Relaxed crystal structures

Na2CoGaO4 (R-3m), relaxed in r2SCAN+U:
{"group": "R-3m", "cell": {"a": 2.93, "c": 31.448}, "sites": [["Na", "6c", 0, 0, 0.2518], ["Co", "3a", 0, 0, 0], ["Ga", "3b", 0, 0, 0.5], ["O", "6c", 0, 0, 0.1327], ["O", "6c", 0, 0, 0.3644]]}

NaCo2O4 (P21/m), relaxed in r2SCAN+U:
{"group": "P2_1/m", "cell": {"a": 4.846, "b": 5.625, "c": 5.74, "beta": 105.78}, "sites": [["Na", "2e", 0.1822, 0.25, 0.5031], ["Co", "2e", -0.0031, 0.25, -0.005], ["Co", "2b", 0.5, 0, 0], ["O", "2e", 0.3886, 0.25, 0.1715], ["O", "2e", 0.6031, 0.25, 0.8236], ["O", "4f", 0.8867, 0.0015, 0.1784]]}

NaCo3O6 (Cm), relaxed in r2SCAN+U:
{"group": "Cm", "cell": {"a": 4.846, "b": 8.397, "c": 5.844, "beta": 105.87}, "sites": [["Na", "2a", 0.168, 0, 0.503], ["Co", "2a", 0.001, 0, -0.0054], ["Co", "4b", 0.0043, 0.333, 0.0025], ["O", "2a", 0.392, 0, 0.17], ["O", "4b", 0.3932, 0.3337, 0.1704], ["O", "2a", 0.6049, 0, 0.8288], ["O", "4b", 0.618, 0.3314, 0.829]]}

NaCoMn2O6 (Cm), relaxed in r2SCAN+U:
{"group": "Cm", "cell": {"a": 4.896, "b": 8.479, "c": 5.879, "beta": 105.52}, "sites": [["Na", "2a", 0.168, 0, 0.503], ["Co", "2a", 0.0048, 0, -0.0041], ["Mn", "4b", 0.0086, 0.3329, 0.0043], ["O", "2a", 0.3933, 0, 0.1748], ["O", "4b", 0.3976, 0.3348, 0.1752], ["O", "2a", 0.6095, 0, 0.8273], ["O", "4b", 0.622, 0.3321, 0.8277]]}

Na2CoSiO4 (I-4), relaxed in r2SCAN+U:
{"group": "I-4", "cell": {"a": 5.091, "c": 7.64}, "sites": [["Co", "2a", 0, 0, 0], ["Si", "2c", 0, 0.5, 0.25], ["Na", "2b", 0, 0, 0.5], ["Na", "2d", 0, 0.5, 0.75], ["O", "8g", 0.1659, 0.2865, 0.1333]]}

NaCoTiO4 (P21/m), relaxed in r2SCAN+U:
{"group": "P2_1/m", "cell": {"a": 4.92, "b": 5.816, "c": 5.772, "beta": 104.01}, "sites": [["Na", "2e", 0.1705, 0.25, 0.4984], ["Co", "2e", -0.0045, 0.25, -0.0059], ["Ti", "2b", 0.5, 0, 0], ["O", "2e", 0.3777, 0.25, 0.1781], ["O", "2e", 0.6085, 0.25, 0.8146], ["O", "4f", 0.8925, 0.0017, 0.1818]]}

NaCoMn2O6 (P1), relaxed in r2SCAN+U:
{"group": "P1", "cell": {"a": 4.895, "b": 4.891, "c": 5.975, "alpha": 82.54, "beta": 106.71, "gamma": 120.04}, "sites": [["Na", "1a", 0.502, 0.6667, 0.505], ["Co", "1a", -0.0118, -0.0095, 0.0014], ["Mn", "1a", 0.3162, 0.6559, -0.0089], ["Mn", "1a", 0.6544, 0.3222, 0.0028], ["O", "1a", 0.3841, -0.0116, 0.1711], ["O", "1a", 0.0544, 0.3341, 0.1711], ["O", "1a", 0.7084, 0.6586, 0.1707], ["O", "1a", 0.5929, -0.0129, 0.8261], ["O", "1a", 0.9179, 0.6506, 0.8265], ["O", "1a", 0.2626, 0.3205, 0.8255]]}

NaCo2MnO6 (P1), relaxed in r2SCAN+U:
{"group": "P1", "cell": {"a": 4.868, "b": 4.867, "c": 5.867, "alpha": 81.89, "beta": 105.82, "gamma": 119.96}, "sites": [["Na", "1a", 0.502, 0.6667, 0.505], ["Mn", "1a", 0.0096, 0.0063, 0.0058], ["Co", "1a", 0.3389, 0.6721, -0.0026], ["Co", "1a", 0.6753, 0.3379, 0.0053], ["O", "1a", 0.4004, 0.0037, 0.1751], ["O", "1a", 0.0639, 0.3407, 0.1752], ["O", "1a", 0.727, 0.6676, 0.1746], ["O", "1a", 0.6227, 0.0111, 0.8302], ["O", "1a", 0.9418, 0.6701, 0.8301], ["O", "1a", 0.2905, 0.3379, 0.8303]]}

NaCo2VO6 (Cm), relaxed in r2SCAN+U:
{"group": "Cm", "cell": {"a": 4.874, "b": 8.377, "c": 5.994, "beta": 107.36}, "sites": [["Na", "2a", 0.168, 0, 0.506], ["V", "2a", -0.0442, 0, -0.0206], ["Co", "4b", -0.0185, 0.333, 0.0264], ["O", "2a", 0.3662, 0, 0.1883], ["O", "4b", 0.3802, 0.3386, 0.19], ["O", "2a", 0.5756, 0, 0.8392], ["O", "4b", 0.5837, 0.3359, 0.844]]}
